Relaxed structures: Pm-3m TmAu(100) on I-42d ZnGeP2(100)

9 cells of TmAu(100) on 2 of ZnGeP2(100), with [001] along [001]; the film is strained by +3.2% and +1.5% in the plane and −2.6% along its normal. The learned potential PET-MAD placed the film on the substrate, for up to three pairs of terminations. DFT then relaxed up to 6 Å on each side of the interface, with the rest of the substrate held and the rest of the film rigid, and the same atoms of each slab alone.

The strained slab of Pm-3m TmAu(100) alone (36 Au and 36 Tm atoms), relaxed in r2SCAN+rVV10:
72
Lattice="0 10.6814 0 -10.8644 0 0 0 0 25.6" pbc="T T F"
Tm -10.191 0.665 6.986
Tm -6.569 0.665 6.986
Tm -2.948 0.665 6.986
Tm -10.191 4.225 6.986
Tm -6.569 4.225 6.986
Tm -2.948 4.225 6.986
Tm -10.191 7.786 6.986
Tm -6.569 7.786 6.986
Tm -2.948 7.786 6.986
Au -8.379 2.446 8.382
Au -4.758 2.446 8.382
Au -1.136 2.446 8.382
Au -8.379 6.006 8.382
Au -4.758 6.006 8.382
Au -1.136 6.006 8.382
Au -8.379 9.567 8.382
Au -4.758 9.567 8.382
Au -1.136 9.567 8.382
Tm -10.19 0.664 10.316
Tm -6.568 0.664 10.316
Tm -2.947 0.664 10.316
Tm -10.19 4.224 10.316
Tm -6.568 4.224 10.316
Tm -2.947 4.224 10.316
Tm -10.19 7.785 10.316
Tm -6.568 7.785 10.316
Tm -2.947 7.785 10.316
Au -8.379 2.443 12.021
Au -4.758 2.443 12.021
Au -1.137 2.443 12.021
Au -8.379 6.004 12.021
Au -4.758 6.004 12.021
Au -1.137 6.004 12.021
Au -8.379 9.564 12.021
Au -4.758 9.564 12.021
Au -1.137 9.564 12.021
Tm -10.19 0.663 13.73
Tm -6.569 0.663 13.73
Tm -2.947 0.663 13.73
Tm -10.19 4.223 13.73
Tm -6.569 4.223 13.73
Tm -2.947 4.223 13.73
Tm -10.19 7.784 13.73
Tm -6.569 7.784 13.73
Tm -2.947 7.784 13.73
Au -8.381 2.446 15.471
Au -4.76 2.446 15.471
Au -1.138 2.446 15.471
Au -8.381 6.007 15.471
Au -4.76 6.007 15.471
Au -1.138 6.007 15.471
Au -8.381 9.567 15.471
Au -4.76 9.567 15.471
Au -1.138 9.567 15.471
Tm -10.198 0.658 17.308
Tm -6.576 0.658 17.308
Tm -2.955 0.658 17.308
Tm -10.198 4.218 17.308
Tm -6.576 4.218 17.308
Tm -2.955 4.218 17.308
Tm -10.198 7.779 17.308
Tm -6.576 7.779 17.308
Tm -2.955 7.779 17.308
Au -8.39 2.441 18.836
Au -4.768 2.441 18.836
Au -1.147 2.441 18.836
Au -8.39 6.002 18.836
Au -4.768 6.002 18.836
Au -1.147 6.002 18.836
Au -8.39 9.562 18.836
Au -4.768 9.562 18.836
Au -1.147 9.562 18.836

The interface (36 Au, 36 Ge, 72 P, 36 Tm and 36 Zn atoms), relaxed in r2SCAN+rVV10:
216
Lattice="0 10.6814 0 -10.8644 0 0 0 0 51.2" pbc="T T F"
P -9.922 2.16 6.632
P -4.49 2.16 6.632
P -6.081 3.75 6.724
P -0.649 3.75 6.724
Ge -8.098 2.897 8.046
Ge -2.666 2.897 8.046
Ge -10.425 5.463 8.093
Ge -4.993 5.463 8.093
Zn -10.578 0.52 8.16
Zn -5.146 0.52 8.16
Zn -8.696 7.295 8.354
Zn -3.264 7.295 8.354
P -6.71 6.573 9.332
P -1.278 6.573 9.332
P -9.55 9.345 9.273
P -4.118 9.345 9.273
P -6.939 1.32 9.351
P -1.507 1.32 9.351
P -9.395 4.04 9.602
P -3.962 4.04 9.602
Zn -5.456 2.621 10.721
Zn -0.024 2.621 10.721
Ge -5.514 8.049 10.675
Ge -0.082 8.049 10.675
Ge -8.182 10.638 10.723
Ge -2.75 10.638 10.723
Zn -8.076 5.4 10.872
Zn -2.644 5.4 10.872
P -9.502 1.303 12.102
P -4.069 1.303 12.102
P -6.759 3.991 12.148
P -1.327 3.991 12.148
P -9.567 6.748 12.096
P -4.135 6.748 12.096
P -6.811 9.352 12.075
P -1.379 9.352 12.075
Zn -5.432 0 13.461
Zn 0 0 13.461
Ge -8.148 2.67 13.461
Ge -2.716 2.67 13.461
Ge -5.432 5.341 13.461
Ge 0 5.341 13.461
Zn -8.148 8.011 13.461
Zn -2.716 8.011 13.461
P -6.813 1.335 14.819
P -1.381 1.335 14.819
P -9.506 4.005 14.796
P -4.074 4.005 14.796
P -6.767 6.676 14.819
P -1.335 6.676 14.819
P -9.506 9.346 14.842
P -4.074 9.346 14.842
Ge -8.148 0 16.177
Ge -2.716 0 16.177
Zn -5.432 2.67 16.177
Zn 0 2.67 16.177
Zn -8.148 5.341 16.177
Zn -2.716 5.341 16.177
Ge -5.432 8.011 16.177
Ge 0 8.011 16.177
P -9.484 1.335 17.535
P -4.051 1.335 17.535
P -9.529 6.676 17.535
P -4.097 6.676 17.535
P -6.79 9.346 17.512
P -1.358 9.346 17.512
P -6.79 4.005 17.558
P -1.358 4.005 17.558
Zn -5.432 0 18.893
Zn 0 0 18.893
Ge -8.148 2.67 18.893
Ge -2.716 2.67 18.893
Ge -5.432 5.341 18.893
Ge 0 5.341 18.893
Zn -8.148 8.011 18.893
Zn -2.716 8.011 18.893
P -9.506 4.005 20.229
P -4.074 4.005 20.229
P -6.813 1.335 20.251
P -1.381 1.335 20.251
P -6.767 6.676 20.251
P -1.335 6.676 20.251
P -9.506 9.346 20.274
P -4.074 9.346 20.274
Ge -8.148 0 21.609
Ge -2.716 0 21.609
Zn -5.432 2.67 21.609
Zn 0 2.67 21.609
Zn -8.148 5.341 21.609
Zn -2.716 5.341 21.609
Ge -5.432 8.011 21.609
Ge 0 8.011 21.609
P -6.79 9.346 22.945
P -1.358 9.346 22.945
P -9.484 1.335 22.967
P -4.051 1.335 22.967
P -6.79 4.005 22.99
P -1.358 4.005 22.99
P -9.529 6.676 22.967
P -4.097 6.676 22.967
Zn -5.432 0 24.325
Zn 0 0 24.325
Ge -8.148 2.67 24.325
Ge -2.716 2.67 24.325
Ge -5.432 5.341 24.325
Ge 0 5.341 24.325
Zn -8.148 8.011 24.325
Zn -2.716 8.011 24.325
P -4.072 3.996 25.63
P -6.823 1.298 25.72
P -1.359 1.336 25.712
P -9.518 4.003 25.653
P -6.787 6.689 25.709
P -1.345 6.685 25.662
P -4.099 9.332 25.711
P -9.472 9.367 25.725
Zn -5.401 2.669 26.994
Zn -2.743 5.333 26.979
Ge -0.002 8.031 26.999
Ge -2.74 10.672 27.03
Zn -10.822 2.691 27.092
Zn -8.244 5.366 27.056
Ge -5.429 8.002 27.095
Ge -8.129 10.627 27.159
P -6.739 4.101 28.266
P -4.066 1.296 28.396
P -1.39 4.043 28.354
P -4.063 6.671 28.388
P -1.373 9.315 28.383
P -9.303 1.466 28.511
P -9.755 6.608 28.455
P -6.793 9.223 28.597
Zn -10.862 0.127 29.534
Ge -7.338 2.317 29.62
Ge -2.609 2.614 29.691
Ge -5.662 5.591 29.706
Ge -0.616 5.713 29.798
Zn -2.459 7.705 29.795
Zn -8.471 7.867 29.9
Zn -5.156 10.539 29.93
P -4.236 3.958 30.926
P -7.978 3.711 31.532
P -1.021 0.217 31.651
P -8.118 0.003 31.776
Tm -6.451 8.608 31.777
Tm -2.4 5.88 32.083
Tm -6.129 1.733 32.193
Tm -9.898 1.958 32.217
Tm -9.718 5.621 32.192
Tm -3.097 9.325 32.263
Tm -10.064 8.995 32.371
Tm -2.627 2.252 32.484
Tm -6.015 5.275 32.551
Au -0.698 3.911 33.817
Au -4.464 7.327 33.88
Au -7.974 7.152 34.077
Au -0.76 7.223 34.111
Au -4.345 0.326 34.246
Au -8.175 3.71 34.195
Au -0.853 0.107 34.277
Au -8.166 0.165 34.27
Au -4.558 3.588 34.439
Tm -6.234 9.054 35.616
Tm -2.664 5.477 35.676
Tm -6.343 1.883 35.808
Tm -9.932 1.951 35.787
Tm -9.894 5.5 35.76
Tm -9.873 9.023 35.825
Tm -2.661 8.992 35.762
Tm -2.593 1.931 35.851
Tm -6.277 5.512 35.864
Au -8.082 0.136 37.522
Au -4.46 0.136 37.522
Au -0.839 0.136 37.522
Au -8.082 3.697 37.522
Au -4.46 3.697 37.522
Au -0.839 3.697 37.522
Au -8.082 7.257 37.522
Au -4.46 7.257 37.522
Au -0.839 7.257 37.522
Tm -9.893 1.917 39.231
Tm -6.271 1.917 39.231
Tm -2.65 1.917 39.231
Tm -9.893 5.477 39.231
Tm -6.271 5.477 39.231
Tm -2.65 5.477 39.231
Tm -9.893 9.038 39.231
Tm -6.271 9.038 39.231
Tm -2.65 9.038 39.231
Au -8.084 0.14 40.973
Au -4.462 0.14 40.973
Au -0.841 0.14 40.973
Au -8.084 3.7 40.973
Au -4.462 3.7 40.973
Au -0.841 3.7 40.973
Au -8.084 7.261 40.973
Au -4.462 7.261 40.973
Au -0.841 7.261 40.973
Tm -9.9 1.912 42.809
Tm -6.279 1.912 42.809
Tm -2.657 1.912 42.809
Tm -9.9 5.472 42.809
Tm -6.279 5.472 42.809
Tm -2.657 5.472 42.809
Tm -9.9 9.033 42.809
Tm -6.279 9.033 42.809
Tm -2.657 9.033 42.809
Au -8.092 0.134 44.338
Au -4.471 0.134 44.338
Au -0.849 0.134 44.338
Au -8.092 3.695 44.338
Au -4.471 3.695 44.338
Au -0.849 3.695 44.338
Au -8.092 7.255 44.338
Au -4.471 7.255 44.338
Au -0.849 7.255 44.338

The interface (36 Au, 36 Ge, 72 P, 36 Tm and 36 Zn atoms), relaxed in r2SCAN+rVV10:
216
Lattice="0 10.6814 0 -10.8644 0 0 0 0 51.2" pbc="T T F"
P -9.922 2.16 6.821
P -4.49 2.16 6.821
P -6.081 3.75 6.913
P -0.649 3.75 6.913
Ge -8.098 2.897 8.234
Ge -2.666 2.897 8.234
Zn -10.578 0.52 8.349
Zn -5.146 0.52 8.349
Ge -10.425 5.463 8.282
Ge -4.993 5.463 8.282
Zn -8.696 7.295 8.543
Zn -3.264 7.295 8.543
P -6.939 1.32 9.54
P -1.507 1.32 9.54
P -6.71 6.573 9.521
P -1.278 6.573 9.521
P -9.55 9.345 9.461
P -4.118 9.345 9.461
P -9.395 4.04 9.791
P -3.962 4.04 9.791
Zn -5.456 2.621 10.91
Zn -0.024 2.621 10.91
Ge -5.514 8.049 10.864
Ge -0.082 8.049 10.864
Ge -8.182 10.638 10.912
Ge -2.75 10.638 10.912
Zn -8.076 5.4 11.06
Zn -2.644 5.4 11.06
P -9.502 1.303 12.291
P -4.069 1.303 12.291
P -6.759 3.991 12.336
P -1.327 3.991 12.336
P -9.567 6.748 12.284
P -4.135 6.748 12.284
P -6.811 9.352 12.263
P -1.379 9.352 12.263
Zn -5.432 0 13.65
Zn 0 0 13.65
Ge -8.148 2.67 13.65
Ge -2.716 2.67 13.65
Ge -5.432 5.341 13.65
Ge 0 5.341 13.65
Zn -8.148 8.011 13.65
Zn -2.716 8.011 13.65
P -6.813 1.335 15.008
P -1.381 1.335 15.008
P -9.506 4.005 14.985
P -4.074 4.005 14.985
P -6.767 6.676 15.008
P -1.335 6.676 15.008
P -9.506 9.346 15.03
P -4.074 9.346 15.03
Ge -8.148 0 16.366
Ge -2.716 0 16.366
Zn -5.432 2.67 16.366
Zn 0 2.67 16.366
Zn -8.148 5.341 16.366
Zn -2.716 5.341 16.366
Ge -5.432 8.011 16.366
Ge 0 8.011 16.366
P -9.484 1.335 17.724
P -4.051 1.335 17.724
P -6.79 4.005 17.747
P -1.358 4.005 17.747
P -9.529 6.676 17.724
P -4.097 6.676 17.724
P -6.79 9.346 17.701
P -1.358 9.346 17.701
Zn -5.432 0 19.082
Zn 0 0 19.082
Ge -8.148 2.67 19.082
Ge -2.716 2.67 19.082
Ge -5.432 5.341 19.082
Ge 0 5.341 19.082
Zn -8.148 8.011 19.082
Zn -2.716 8.011 19.082
P -6.813 1.335 20.44
P -1.381 1.335 20.44
P -9.506 4.005 20.417
P -4.074 4.005 20.417
P -6.767 6.676 20.44
P -1.335 6.676 20.44
P -9.506 9.346 20.463
P -4.074 9.346 20.463
Ge -8.148 0 21.798
Ge -2.716 0 21.798
Zn -5.432 2.67 21.798
Zn 0 2.67 21.798
Zn -8.148 5.341 21.798
Zn -2.716 5.341 21.798
Ge -5.432 8.011 21.798
Ge 0 8.011 21.798
P -6.79 9.346 23.133
P -1.358 9.346 23.133
P -9.484 1.335 23.156
P -4.051 1.335 23.156
P -6.79 4.005 23.179
P -1.358 4.005 23.179
P -9.529 6.676 23.156
P -4.097 6.676 23.156
Zn -5.432 0 24.514
Zn 0 0 24.514
Ge -8.148 2.67 24.514
Ge -2.716 2.67 24.514
Ge -5.432 5.341 24.514
Ge 0 5.341 24.514
Zn -8.148 8.011 24.514
Zn -2.716 8.011 24.514
P -9.482 4.026 25.846
P -6.813 1.324 25.874
P -1.391 1.312 25.867
P -4.055 4.027 25.857
P -6.778 6.681 25.861
P -1.335 6.692 25.882
P -9.509 9.342 25.915
P -4.074 9.351 25.89
Zn -10.832 2.645 27.149
Zn -5.405 2.657 27.191
Ge -5.441 8.014 27.214
Zn -8.15 5.37 27.256
Zn -2.757 5.417 27.272
Ge -0.005 8.015 27.267
Ge -8.107 10.636 27.251
Ge -2.723 10.671 27.255
P -9.5 1.294 28.53
P -6.733 4.015 28.55
P -1.257 4.062 28.467
P -4.065 1.341 28.598
P -9.524 6.715 28.648
P -6.716 9.343 28.645
P -4.2 6.714 28.661
P -1.448 9.268 28.654
Zn -0.071 0.044 29.833
Ge -8.079 2.616 29.786
Ge -2.65 2.786 29.756
Ge -0.107 5.422 29.982
Ge -5.722 5.505 30.068
Zn -8.167 8.027 30.057
Zn -3.177 8.308 30.09
Zn -5.151 10.528 30.104
P -3.794 4.455 31.023
P -9.316 4.118 31.106
P -6.948 1.093 31.168
P -1.556 1.283 31.241
Au -7.188 6.441 32.043
Au -7.572 9.556 32.077
Au -3.266 6.662 32.208
Au -3.575 9.891 32.154
Au -0.144 6.58 32.278
Au -10.702 9.823 32.31
Au -10.862 2.776 32.501
Au -3.658 2.731 32.705
Au -7.087 3.001 32.669
Tm -5.392 8.165 33.504
Tm -5.474 0.873 33.673
Tm -8.971 0.976 33.72
Tm -8.994 4.737 33.788
Tm -1.741 4.686 33.779
Tm -5.311 4.779 33.758
Tm -1.795 0.941 33.928
Tm -9.044 8.073 33.856
Tm -1.739 8.264 33.908
Au -10.768 2.838 35.432
Au -7.2 9.909 35.446
Au -3.543 6.42 35.515
Au -3.726 9.865 35.493
Au -7.215 2.786 35.571
Au -3.575 2.856 35.58
Au -0.001 6.33 35.647
Au -7.096 6.429 35.588
Au -10.724 9.986 35.597
Tm -9 1.047 37.26
Tm -5.378 1.047 37.26
Tm -1.757 1.047 37.26
Tm -9 4.608 37.26
Tm -5.378 4.608 37.26
Tm -1.757 4.608 37.26
Tm -9 8.168 37.26
Tm -5.378 8.168 37.26
Tm -1.757 8.168 37.26
Au -10.81 2.828 38.969
Au -7.189 2.828 38.969
Au -3.567 2.828 38.969
Au -10.81 6.388 38.969
Au -7.189 6.388 38.969
Au -3.567 6.388 38.969
Au -10.81 9.948 38.969
Au -7.189 9.948 38.969
Au -3.567 9.948 38.969
Tm -8.998 1.049 40.745
Tm -5.377 1.049 40.745
Tm -1.755 1.049 40.745
Tm -8.998 4.609 40.745
Tm -5.377 4.609 40.745
Tm -1.755 4.609 40.745
Tm -8.998 8.17 40.745
Tm -5.377 8.17 40.745
Tm -1.755 8.17 40.745
Au -10.813 2.832 42.655
Au -7.191 2.832 42.655
Au -3.57 2.832 42.655
Au -10.813 6.392 42.655
Au -7.191 6.392 42.655
Au -3.57 6.392 42.655
Au -10.813 9.953 42.655
Au -7.191 9.953 42.655
Au -3.57 9.953 42.655
Tm -8.999 1.05 44.221
Tm -5.377 1.05 44.221
Tm -1.756 1.05 44.221
Tm -8.999 4.611 44.221
Tm -5.377 4.611 44.221
Tm -1.756 4.611 44.221
Tm -8.999 8.171 44.221
Tm -5.377 8.171 44.221
Tm -1.756 8.171 44.221

The strained slab of Pm-3m TmAu(100) alone (36 Au and 36 Tm atoms), relaxed in r2SCAN+rVV10:
72
Lattice="0 10.6814 0 -10.8644 0 0 0 0 25.6" pbc="T T F"
Au -10.803 2.842 6.973
Au -7.181 2.842 6.973
Au -3.56 2.842 6.973
Au -10.803 6.402 6.973
Au -7.181 6.402 6.973
Au -3.56 6.402 6.973
Au -10.803 9.963 6.973
Au -7.181 9.963 6.973
Au -3.56 9.963 6.973
Tm -8.991 1.061 8.37
Tm -5.37 1.061 8.37
Tm -1.748 1.061 8.37
Tm -8.991 4.622 8.37
Tm -5.37 4.622 8.37
Tm -1.748 4.622 8.37
Tm -8.991 8.182 8.37
Tm -5.37 8.182 8.37
Tm -1.748 8.182 8.37
Au -10.801 2.843 10.236
Au -7.179 2.843 10.236
Au -3.558 2.843 10.236
Au -10.801 6.403 10.236
Au -7.179 6.403 10.236
Au -3.558 6.403 10.236
Au -10.801 9.963 10.236
Au -7.179 9.963 10.236
Au -3.558 9.963 10.236
Tm -8.989 1.062 11.871
Tm -5.368 1.062 11.871
Tm -1.746 1.062 11.871
Tm -8.989 4.622 11.871
Tm -5.368 4.622 11.871
Tm -1.746 4.622 11.871
Tm -8.989 8.183 11.871
Tm -5.368 8.183 11.871
Tm -1.746 8.183 11.871
Au -10.8 2.842 13.581
Au -7.178 2.842 13.581
Au -3.557 2.842 13.581
Au -10.8 6.402 13.581
Au -7.178 6.402 13.581
Au -3.557 6.402 13.581
Au -10.8 9.963 13.581
Au -7.178 9.963 13.581
Au -3.557 9.963 13.581
Tm -8.988 1.063 15.356
Tm -5.366 1.063 15.356
Tm -1.745 1.063 15.356
Tm -8.988 4.624 15.356
Tm -5.366 4.624 15.356
Tm -1.745 4.624 15.356
Tm -8.988 8.184 15.356
Tm -5.366 8.184 15.356
Tm -1.745 8.184 15.356
Au -10.802 2.846 17.267
Au -7.181 2.846 17.267
Au -3.559 2.846 17.267
Au -10.802 6.407 17.267
Au -7.181 6.407 17.267
Au -3.559 6.407 17.267
Au -10.802 9.967 17.267
Au -7.181 9.967 17.267
Au -3.559 9.967 17.267
Tm -8.989 1.065 18.832
Tm -5.367 1.065 18.832
Tm -1.746 1.065 18.832
Tm -8.989 4.625 18.832
Tm -5.367 4.625 18.832
Tm -1.746 4.625 18.832
Tm -8.989 8.186 18.832
Tm -5.367 8.186 18.832
Tm -1.746 8.186 18.832
